Relaxed surfaces of Fe5Pd (Cmmm)

Miller indices refer to the conventional cell with roughly a = 2.9 Å, b = 12.3 Å, c = 4.2 Å. A slab's termination, or an adsorbate's site, needn't be the most stable one. Unless it was free, the lattice is the bulk crystal's, which may come from another functional.

A (010) slab (10 Fe and 2 Pd atoms, net moment 28.4 μB), relaxed in RPBE with the first 6 atoms held:
12
Lattice="3.0022 0 0 0 4.1767 0 0 0 24.6173" pbc="T T F"
Fe 1.501 2.088 5.94
Fe 0 0 6.016
Fe 0 2.088 7.836
Fe 1.501 0 7.968
Fe 0 0 10.016
Pd 1.501 2.088 10.016
Fe 1.501 0 12.085
Fe 0 2.088 12.163
Fe 0 0 14.118
Fe 1.501 2.088 14.13
Fe 1.501 0 16.114
Pd 0 2.088 16.243

A (010) slab with OH added as an adsorbate (40 Fe, 1 H, 1 O and 8 Pd atoms, net moment 113.7 μB), relaxed in RPBE with the first 24 atoms held:
50
Lattice="6.0044 4.1767 0 -6.0044 4.1767 0 0 0 24.6173" pbc="T T F"
Pd -3.002 2.088 5.87
Pd 0 2.088 5.87
Pd 3.002 2.088 5.87
Pd 0 6.265 5.87
Fe -4.503 4.177 5.989
Fe -1.501 4.177 5.989
Fe 1.501 4.177 5.989
Fe 4.503 4.177 5.989
Fe 0 0 7.988
Fe -1.501 2.088 7.984
Fe 1.501 2.088 7.984
Fe -3.002 4.177 7.988
Fe 0 4.177 7.988
Fe 3.002 4.177 7.988
Fe -1.501 6.265 7.984
Fe 1.501 6.265 7.984
Fe -3.002 2.088 9.956
Fe 0 2.088 9.956
Fe 3.002 2.088 9.956
Fe -4.503 4.177 10.016
Fe -1.501 4.177 10.016
Fe 1.501 4.177 10.016
Fe 4.503 4.177 10.016
Fe 0 6.265 9.956
Pd -1.504 2.086 12.103
Pd 1.501 2.089 12.099
Fe -3.003 4.174 12.084
Fe -0.004 4.172 12.081
Fe 3.006 4.172 12.081
Pd -1.498 6.263 12.103
Pd 1.501 6.259 12.104
Fe 0.001 8.351 12.084
Fe -4.503 4.166 14.148
Fe -1.506 4.164 14.145
Fe 1.501 4.169 14.145
Fe 4.508 4.164 14.145
Fe 0.006 2.071 14.267
Fe -3.008 6.247 14.267
Fe 0.008 6.252 14.277
Fe 2.994 6.252 14.277
Fe -2.936 4.154 16.149
Fe -0.013 4.152 16.095
Fe 3.015 4.152 16.095
Fe 5.939 4.154 16.149
Fe -1.488 2.049 16.153
Fe 1.501 2.117 16.163
Fe -1.514 6.226 16.153
Fe 1.501 6.18 16.207
O -4.503 3.765 17.442
H -4.504 3.742 18.414

A (010) slab with OH added as an adsorbate (40 Fe, 1 H, 1 O and 8 Pd atoms, net moment 113.9 μB), relaxed in RPBE with the first 24 atoms held:
50
Lattice="6.0044 4.1767 0 -6.0044 4.1767 0 0 0 24.6173" pbc="T T F"
Pd -3.002 2.088 5.87
Pd 0 2.088 5.87
Pd 3.002 2.088 5.87
Pd 0 6.265 5.87
Fe -4.503 4.177 5.989
Fe -1.501 4.177 5.989
Fe 1.501 4.177 5.989
Fe 4.503 4.177 5.989
Fe 0 0 7.988
Fe -1.501 2.088 7.984
Fe 1.501 2.088 7.984
Fe -3.002 4.177 7.988
Fe 0 4.177 7.988
Fe 3.002 4.177 7.988
Fe -1.501 6.265 7.984
Fe 1.501 6.265 7.984
Fe -3.002 2.088 9.956
Fe 0 2.088 9.956
Fe 3.002 2.088 9.956
Fe -4.503 4.177 10.016
Fe -1.501 4.177 10.016
Fe 1.501 4.177 10.016
Fe 4.503 4.177 10.016
Fe 0 6.265 9.956
Pd -1.497 2.085 12.103
Pd 1.497 2.085 12.103
Fe -3.005 4.173 12.077
Fe 0 4.176 12.073
Fe 3.005 4.173 12.077
Pd -1.505 6.26 12.108
Pd 1.505 6.26 12.108
Fe 0 8.347 12.082
Fe -4.513 4.165 14.148
Fe -1.502 4.169 14.135
Fe 1.501 4.169 14.135
Fe 4.513 4.165 14.148
Fe -2.984 2.079 14.273
Fe 0 2.077 14.279
Fe 2.984 2.079 14.273
Fe 0 6.27 14.281
Fe -2.991 4.14 16.075
Fe 2.991 4.14 16.075
Fe 0 4.214 16.071
Fe -1.535 2.063 16.248
Fe 1.535 2.063 16.248
Fe -1.527 6.245 16.168
Fe 1.527 6.245 16.168
Fe 0 8.27 16.16
O 0 1.54 17.527
H 0 1.457 18.495

A (010) slab (40 Fe and 8 Pd atoms, net moment 114 μB), relaxed in RPBE with the first 24 atoms held:
48
Lattice="6.0044 4.1767 0 -6.0044 4.1767 0 0 0 24.6173" pbc="T T F"
Pd -3.002 2.088 5.87
Pd 0 2.088 5.87
Pd 3.002 2.088 5.87
Pd 0 6.265 5.87
Fe -4.503 4.177 5.989
Fe -1.501 4.177 5.989
Fe 1.501 4.177 5.989
Fe 4.503 4.177 5.989
Fe 0 0 7.988
Fe -1.501 2.088 7.984
Fe 1.501 2.088 7.984
Fe -3.002 4.177 7.988
Fe 0 4.177 7.988
Fe 3.002 4.177 7.988
Fe -1.501 6.265 7.984
Fe 1.501 6.265 7.984
Fe -3.002 2.088 9.956
Fe 0 2.088 9.956
Fe 3.002 2.088 9.956
Fe -4.503 4.177 10.016
Fe -1.501 4.177 10.016
Fe 1.501 4.177 10.016
Fe 4.503 4.177 10.016
Fe 0 6.265 9.956
Pd -1.502 2.08 12.105
Pd 1.501 2.079 12.106
Fe -3.002 4.169 12.08
Fe 0.001 4.168 12.079
Fe 3.002 4.168 12.079
Pd -1.501 6.257 12.105
Pd 1.501 6.258 12.106
Fe 0 8.345 12.08
Fe -4.503 4.162 14.143
Fe -1.501 4.162 14.143
Fe 1.501 4.161 14.141
Fe 4.504 4.162 14.143
Fe -0.001 2.073 14.28
Fe 0 6.248 14.281
Fe 3.002 6.248 14.281
Fe -3.001 6.25 14.28
Fe -3.002 4.157 16.095
Fe 0 4.158 16.095
Fe 3.002 4.158 16.095
Fe -0.001 8.333 16.095
Fe -1.5 2.069 16.179
Fe 1.501 2.069 16.177
Fe -1.502 6.245 16.179
Fe 1.501 6.245 16.18

A (010) slab with O2H added as an adsorbate (40 Fe, 1 H, 2 O and 8 Pd atoms, net moment 113.4 μB), relaxed in RPBE with the first 24 atoms held:
51
Lattice="6.0044 4.1767 0 -6.0044 4.1767 0 0 0 24.6173" pbc="T T F"
Pd -3.002 2.088 5.87
Pd 0 2.088 5.87
Pd 3.002 2.088 5.87
Pd 0 6.265 5.87
Fe -4.503 4.177 5.989
Fe -1.501 4.177 5.989
Fe 1.501 4.177 5.989
Fe 4.503 4.177 5.989
Fe 0 0 7.988
Fe -1.501 2.088 7.984
Fe 1.501 2.088 7.984
Fe -3.002 4.177 7.988
Fe 0 4.177 7.988
Fe 3.002 4.177 7.988
Fe -1.501 6.265 7.984
Fe 1.501 6.265 7.984
Fe -3.002 2.088 9.956
Fe 0 2.088 9.956
Fe 3.002 2.088 9.956
Fe -4.503 4.177 10.016
Fe -1.501 4.177 10.016
Fe 1.501 4.177 10.016
Fe 4.503 4.177 10.016
Fe 0 6.265 9.956
Fe 0.001 0.002 12.084
Pd -1.503 2.088 12.11
Pd 1.501 2.083 12.096
Fe -2.998 4.174 12.092
Fe -0.001 4.175 12.084
Fe 3.003 4.177 12.077
Pd -1.494 6.263 12.105
Pd 1.497 6.268 12.121
Fe 1.513 4.179 14.137
Fe 4.493 4.187 14.141
Fe 2.996 2.098 14.242
Fe -4.508 4.174 14.161
Fe -1.492 4.175 14.168
Fe -2.999 2.112 14.291
Fe 0.02 2.099 14.265
Fe -0.022 6.273 14.299
Fe 0.051 4.181 16.139
Fe 5.968 4.173 16.104
Fe 1.499 1.984 16.238
Fe -1.442 2.126 16.159
Fe -2.973 4.125 16.161
Fe 3.035 4.273 16.213
Fe 1.494 6.36 16.209
Fe -1.574 6.292 16.251
H 4.565 3.73 17.05
O 1.477 4.772 17.243
O -3.033 5.581 17.315

A (010) slab (10 Fe and 2 Pd atoms, net moment 29.5 μB), relaxed in r2SCAN with the first 6 atoms held:
12
Lattice="2.973 0 0 0 4.1117 0 0 0 24.5082" pbc="T T F"
Fe 1.486 2.056 5.939
Fe 0 0 6.026
Fe 0 2.056 7.824
Fe 1.486 0 7.952
Fe 0 0 9.972
Pd 1.486 2.056 9.972
Fe 1.486 0 12.027
Fe 0 2.056 12.079
Fe 0 0 14.046
Fe 1.486 2.056 14.058
Fe 1.486 0 16.075
Pd 0 2.056 16.114

A (010) slab with OH added as an adsorbate (40 Fe, 1 H, 1 O and 8 Pd atoms, net moment 118.9 μB), relaxed in r2SCAN with the first 24 atoms held:
50
Lattice="5.946 4.1117 0 -5.946 4.1117 0 0 0 24.5082" pbc="T T F"
Pd -2.973 2.056 5.889
Pd 0 2.056 5.889
Pd 2.973 2.056 5.889
Fe -4.459 4.112 5.927
Fe -1.486 4.112 5.927
Fe 1.486 4.112 5.927
Fe 4.459 4.112 5.927
Pd 0 6.168 5.889
Fe -1.486 2.056 7.946
Fe 1.486 2.056 7.946
Fe -1.486 6.168 7.946
Fe 1.486 6.168 7.946
Fe 0 0 7.955
Fe -2.973 4.112 7.955
Fe 0 4.112 7.955
Fe 2.973 4.112 7.955
Fe -2.973 2.056 9.926
Fe 0 2.056 9.926
Fe 2.973 2.056 9.926
Fe 0 6.168 9.926
Fe -4.459 4.112 9.972
Fe -1.486 4.112 9.972
Fe 1.486 4.112 9.972
Fe 4.459 4.112 9.972
Pd -1.485 2.054 12.047
Pd 1.489 2.057 12.041
Fe -5.941 4.111 12.019
Fe -2.973 4.109 12.021
Fe -0.005 4.111 12.019
Fe 2.973 4.114 12.017
Pd -1.489 6.169 12.041
Pd 1.485 6.165 12.047
Fe -4.446 4.111 14.065
Fe -1.5 4.111 14.065
Fe 1.485 4.113 14.057
Fe 4.461 4.113 14.057
Fe -2.973 2.071 14.196
Fe 0.015 2.055 14.18
Fe -2.973 6.164 14.177
Fe -0.015 6.167 14.18
Fe -0.008 4.087 15.972
Fe 2.973 4.147 15.964
Fe 0.008 8.198 15.972
Fe -1.465 2.045 16.083
Fe -2.973 4.044 16.08
Fe 1.465 6.157 16.083
Fe 1.452 2.049 16.152
Fe -1.452 6.161 16.152
O -2.973 5.665 17.405
H -2.973 5.611 18.365

A (010) slab with OH added as an adsorbate (40 Fe, 1 H, 1 O and 8 Pd atoms, net moment 118.8 μB), relaxed in r2SCAN with the first 24 atoms held:
50
Lattice="5.946 4.1117 0 -5.946 4.1117 0 0 0 24.5082" pbc="T T F"
Pd -2.973 2.056 5.889
Pd 0 2.056 5.889
Pd 2.973 2.056 5.889
Fe -4.459 4.112 5.927
Fe -1.486 4.112 5.927
Fe 1.486 4.112 5.927
Fe 4.459 4.112 5.927
Pd 0 6.168 5.889
Fe -1.486 2.056 7.946
Fe 1.486 2.056 7.946
Fe -1.486 6.168 7.946
Fe 1.486 6.168 7.946
Fe 0 0 7.955
Fe -2.973 4.112 7.955
Fe 0 4.112 7.955
Fe 2.973 4.112 7.955
Fe -2.973 2.056 9.926
Fe 0 2.056 9.926
Fe 2.973 2.056 9.926
Fe 0 6.168 9.926
Fe -4.459 4.112 9.972
Fe -1.486 4.112 9.972
Fe 1.486 4.112 9.972
Fe 4.459 4.112 9.972
Pd -1.489 2.055 12.042
Pd 1.487 2.06 12.043
Fe -5.944 4.111 12.022
Fe -2.975 4.111 12.022
Fe -0.004 4.11 12.02
Fe 2.977 4.11 12.02
Pd -1.484 6.167 12.042
Pd 1.487 6.163 12.043
Fe -4.459 4.103 14.06
Fe -1.486 4.102 14.059
Fe 1.487 4.112 14.068
Fe 4.459 4.102 14.059
Fe 0.004 2.042 14.18
Fe -2.977 6.153 14.18
Fe 0.006 6.161 14.186
Fe 2.967 6.161 14.186
Fe -2.906 4.083 16.041
Fe -0.003 4.075 16.004
Fe 2.976 4.075 16.004
Fe 5.879 4.083 16.041
Fe -1.483 2.004 16.06
Fe 1.486 2.056 16.07
Fe -1.49 6.116 16.06
Fe 1.486 6.072 16.122
O -4.46 3.757 17.302
H -4.46 3.753 18.265

A (010) slab (40 Fe and 8 Pd atoms, net moment 118.4 μB), relaxed in r2SCAN with the first 24 atoms held:
48
Lattice="5.946 4.1117 0 -5.946 4.1117 0 0 0 24.5082" pbc="T T F"
Pd -2.973 2.056 5.889
Pd 0 2.056 5.889
Pd 2.973 2.056 5.889
Fe -4.459 4.112 5.927
Fe -1.486 4.112 5.927
Fe 1.486 4.112 5.927
Fe 4.459 4.112 5.927
Pd 0 6.168 5.889
Fe -1.486 2.056 7.946
Fe 1.486 2.056 7.946
Fe -1.486 6.168 7.946
Fe 1.486 6.168 7.946
Fe 0 0 7.955
Fe -2.973 4.112 7.955
Fe 0 4.112 7.955
Fe 2.973 4.112 7.955
Fe -2.973 2.056 9.926
Fe 0 2.056 9.926
Fe 2.973 2.056 9.926
Fe 0 6.168 9.926
Fe -4.459 4.112 9.972
Fe -1.486 4.112 9.972
Fe 1.486 4.112 9.972
Fe 4.459 4.112 9.972
Fe 0.001 0.001 12.017
Pd -1.487 2.056 12.044
Pd 1.486 2.057 12.043
Fe -2.973 4.113 12.018
Fe -0.001 4.113 12.017
Fe 2.973 4.112 12.017
Pd -1.486 6.169 12.043
Pd 1.487 6.168 12.044
Fe -4.458 4.113 14.053
Fe -1.488 4.113 14.053
Fe 1.486 4.113 14.053
Fe 4.46 4.113 14.053
Fe -2.973 2.058 14.188
Fe 0.001 2.058 14.187
Fe 2.973 2.057 14.186
Fe -0.001 6.169 14.187
Fe -5.944 4.111 15.979
Fe -2.973 4.11 15.986
Fe -0.002 4.111 15.979
Fe 2.973 4.112 15.973
Fe -1.484 2.058 16.078
Fe 1.486 2.055 16.078
Fe -1.486 6.166 16.078
Fe 1.484 6.17 16.078

A (010) slab with O2H added as an adsorbate (40 Fe, 1 H, 2 O and 8 Pd atoms, net moment 118.9 μB), relaxed in r2SCAN with the first 24 atoms held:
51
Lattice="5.946 4.1117 0 -5.946 4.1117 0 0 0 24.5082" pbc="T T F"
Fe -1.486 2.056 5.939
Fe 1.486 2.056 5.939
Fe -1.486 6.168 5.939
Fe 1.486 6.168 5.939
Fe 0 0 6.026
Fe -2.973 4.112 6.026
Fe 0 4.112 6.026
Fe 2.973 4.112 6.026
Fe -2.973 2.056 7.824
Fe 0 2.056 7.824
Fe 2.973 2.056 7.824
Fe 0 6.168 7.824
Fe -4.459 4.112 7.952
Fe -1.486 4.112 7.952
Fe 1.486 4.112 7.952
Fe 4.459 4.112 7.952
Fe 0 0 9.972
Pd -1.486 2.056 9.972
Pd 1.486 2.056 9.972
Fe -2.973 4.112 9.972
Fe 0 4.112 9.972
Fe 2.973 4.112 9.972
Pd -1.486 6.168 9.972
Pd 1.486 6.168 9.972
Fe -4.46 4.113 12.042
Fe -1.495 4.113 12.033
Fe 1.488 4.114 12.031
Fe 4.467 4.114 12.036
Fe -2.973 2.056 12.08
Fe 0.003 2.059 12.085
Fe 2.972 2.058 12.076
Fe -0.005 6.166 12.084
Fe 0 4.119 14.042
Fe 0.011 0.008 14.062
Fe 1.499 2.048 14.069
Fe -1.492 2.063 14.051
Fe -2.993 4.125 14.071
Fe 2.97 4.11 14.052
Fe -1.501 6.172 14.057
Fe 1.489 6.183 14.053
Fe -1.444 4.137 16.035
Fe 1.483 4.144 16.03
Fe 4.452 4.139 16.041
Pd -2.965 2.094 16.11
Pd -0.019 2.079 16.097
Pd 0.01 6.194 16.093
Pd 2.996 2.095 16.156
Fe -4.482 4.137 16.285
O -4.35 4.419 18.136
O -3.292 5.412 18.382
H 2.16 1.958 18.893

A (010) slab with N added as an adsorbate (40 Fe, 1 N and 8 Pd atoms, net moment 117.5 μB), relaxed in r2SCAN with the first 24 atoms held:
49
Lattice="5.946 4.1117 0 -5.946 4.1117 0 0 0 24.5082" pbc="T T F"
Pd -2.973 2.056 5.889
Pd 0 2.056 5.889
Pd 2.973 2.056 5.889
Fe -4.459 4.112 5.927
Fe -1.486 4.112 5.927
Fe 1.486 4.112 5.927
Fe 4.459 4.112 5.927
Pd 0 6.168 5.889
Fe -1.486 2.056 7.946
Fe 1.486 2.056 7.946
Fe -1.486 6.168 7.946
Fe 1.486 6.168 7.946
Fe 0 0 7.955
Fe -2.973 4.112 7.955
Fe 0 4.112 7.955
Fe 2.973 4.112 7.955
Fe -2.973 2.056 9.926
Fe 0 2.056 9.926
Fe 2.973 2.056 9.926
Fe 0 6.168 9.926
Fe -4.459 4.112 9.972
Fe -1.486 4.112 9.972
Fe 1.486 4.112 9.972
Fe 4.459 4.112 9.972
Pd -1.497 2.055 12.035
Pd 1.497 2.055 12.035
Fe -2.978 4.107 12.019
Fe 0 4.105 12.02
Fe 2.978 4.107 12.019
Pd -1.485 6.16 12.049
Pd 1.485 6.16 12.049
Fe 0 8.219 12.02
Fe 0 2.042 14.13
Fe -4.469 4.096 14.06
Fe -1.496 4.104 14.065
Fe 1.496 4.104 14.065
Fe 4.469 4.096 14.06
Fe -2.986 6.158 14.19
Fe 0 6.163 14.192
Fe 2.986 6.158 14.19
Fe -3.011 4.085 15.99
Fe 0 4.116 15.972
Fe 3.011 4.085 15.99
Fe -1.439 2.024 16.111
Fe 1.44 2.024 16.11
Fe -1.502 6.119 16.079
Fe 1.502 6.119 16.079
Fe 0 8.099 16.09
N 0.001 1.398 17.043

A (010) slab with N added as an adsorbate (40 Fe, 1 N and 8 Pd atoms, net moment 117.6 μB), relaxed in r2SCAN with the first 24 atoms held:
49
Lattice="5.946 4.1117 0 -5.946 4.1117 0 0 0 24.5082" pbc="T T F"
Pd -2.973 2.056 5.889
Pd 0 2.056 5.889
Pd 2.973 2.056 5.889
Fe -4.459 4.112 5.927
Fe -1.486 4.112 5.927
Fe 1.486 4.112 5.927
Fe 4.459 4.112 5.927
Pd 0 6.168 5.889
Fe -1.486 2.056 7.946
Fe 1.486 2.056 7.946
Fe -1.486 6.168 7.946
Fe 1.486 6.168 7.946
Fe 0 0 7.955
Fe -2.973 4.112 7.955
Fe 0 4.112 7.955
Fe 2.973 4.112 7.955
Fe -2.973 2.056 9.926
Fe 0 2.056 9.926
Fe 2.973 2.056 9.926
Fe 0 6.168 9.926
Fe -4.459 4.112 9.972
Fe -1.486 4.112 9.972
Fe 1.486 4.112 9.972
Fe 4.459 4.112 9.972
Pd -1.477 2.056 12.031
Pd 1.477 2.056 12.031
Fe -2.973 4.112 12.014
Fe 0 4.114 12.023
Fe 2.973 4.112 12.014
Fe 0 8.221 12.023
Pd -1.477 6.168 12.056
Pd 1.477 6.168 12.056
Fe -2.929 2.056 14.139
Fe 2.929 2.056 14.139
Fe -4.464 4.11 14.076
Fe -1.482 4.113 14.076
Fe 1.482 4.113 14.076
Fe 4.464 4.11 14.076
Fe 0 2.056 14.182
Fe 0 6.168 14.234
Fe -2.973 4.112 15.996
Fe 2.973 4.112 15.996
Fe -1.407 2.056 16.13
Fe 1.407 2.056 16.13
Fe 0 4.206 16.05
Fe -1.787 6.168 16.12
Fe 1.787 6.168 16.12
Fe 0 8.129 16.05
N 0 6.168 16.442

A (010) slab with O added as an adsorbate (40 Fe, 1 O and 8 Pd atoms, net moment 119.3 μB), relaxed in r2SCAN with the first 24 atoms held:
49
Lattice="5.946 4.1117 0 -5.946 4.1117 0 0 0 24.5082" pbc="T T F"
Pd -2.973 2.056 5.889
Pd 0 2.056 5.889
Pd 2.973 2.056 5.889
Fe -4.459 4.112 5.927
Fe -1.486 4.112 5.927
Fe 1.486 4.112 5.927
Fe 4.459 4.112 5.927
Pd 0 6.168 5.889
Fe -1.486 2.056 7.946
Fe 1.486 2.056 7.946
Fe -1.486 6.168 7.946
Fe 1.486 6.168 7.946
Fe 0 0 7.955
Fe -2.973 4.112 7.955
Fe 0 4.112 7.955
Fe 2.973 4.112 7.955
Fe -2.973 2.056 9.926
Fe 0 2.056 9.926
Fe 2.973 2.056 9.926
Fe 0 6.168 9.926
Fe -4.459 4.112 9.972
Fe -1.486 4.112 9.972
Fe 1.486 4.112 9.972
Fe 4.459 4.112 9.972
Fe 0 0 12.023
Fe -2.977 4.11 12.015
Fe 0 4.11 12.02
Fe 2.977 4.11 12.015
Pd -1.492 6.165 12.038
Pd 1.492 6.165 12.038
Pd -1.486 2.056 12.052
Pd 1.486 2.056 12.052
Fe -4.475 4.11 14.063
Fe -1.496 4.11 14.059
Fe 1.496 4.11 14.059
Fe 4.475 4.11 14.063
Fe 0 6.171 14.145
Fe 0 2.039 14.21
Fe -2.95 6.164 14.189
Fe 2.95 6.164 14.189
Fe -3.013 4.133 15.971
Fe 0 4.07 15.952
Fe 3.013 4.133 15.971
Fe 0 0.129 16.142
Fe -1.533 2.095 16.076
Fe 1.533 2.095 16.076
Fe -1.441 6.17 16.157
Fe 1.441 6.17 16.157
O 0 6.798 17.218

A (010) slab with O added as an adsorbate (40 Fe, 1 O and 8 Pd atoms, net moment 119.2 μB), relaxed in r2SCAN with the first 24 atoms held:
49
Lattice="5.946 4.1117 0 -5.946 4.1117 0 0 0 24.5082" pbc="T T F"
Pd -2.973 2.056 5.889
Pd 0 2.056 5.889
Pd 2.973 2.056 5.889
Fe -4.459 4.112 5.927
Fe -1.486 4.112 5.927
Fe 1.486 4.112 5.927
Fe 4.459 4.112 5.927
Pd 0 6.168 5.889
Fe -1.486 2.056 7.946
Fe 1.486 2.056 7.946
Fe -1.486 6.168 7.946
Fe 1.486 6.168 7.946
Fe 0 0 7.955
Fe -2.973 4.112 7.955
Fe 0 4.112 7.955
Fe 2.973 4.112 7.955
Fe -2.973 2.056 9.926
Fe 0 2.056 9.926
Fe 2.973 2.056 9.926
Fe 0 6.168 9.926
Fe -4.459 4.112 9.972
Fe -1.486 4.112 9.972
Fe 1.486 4.112 9.972
Fe 4.459 4.112 9.972
Pd -1.477 2.056 12.039
Pd 1.477 2.056 12.039
Fe -2.973 4.112 12.031
Fe 0 4.116 12.026
Fe 2.973 4.112 12.031
Pd -1.501 6.168 12.038
Pd 1.501 6.168 12.038
Fe 0 8.219 12.026
Fe -4.474 4.103 14.082
Fe -1.472 4.12 14.082
Fe 1.472 4.12 14.082
Fe 4.474 4.103 14.082
Fe 0 6.168 14.125
Fe -2.936 2.056 14.167
Fe 0 2.056 14.197
Fe 2.936 2.056 14.167
Fe -2.973 4.112 15.981
Fe 2.973 4.112 15.981
Fe -1.434 2.056 16.088
Fe 1.434 2.056 16.088
Fe 0 4.166 16.117
Fe -1.567 6.168 16.074
Fe 1.567 6.168 16.074
Fe 0 8.169 16.117
O 0 6.168 17.086
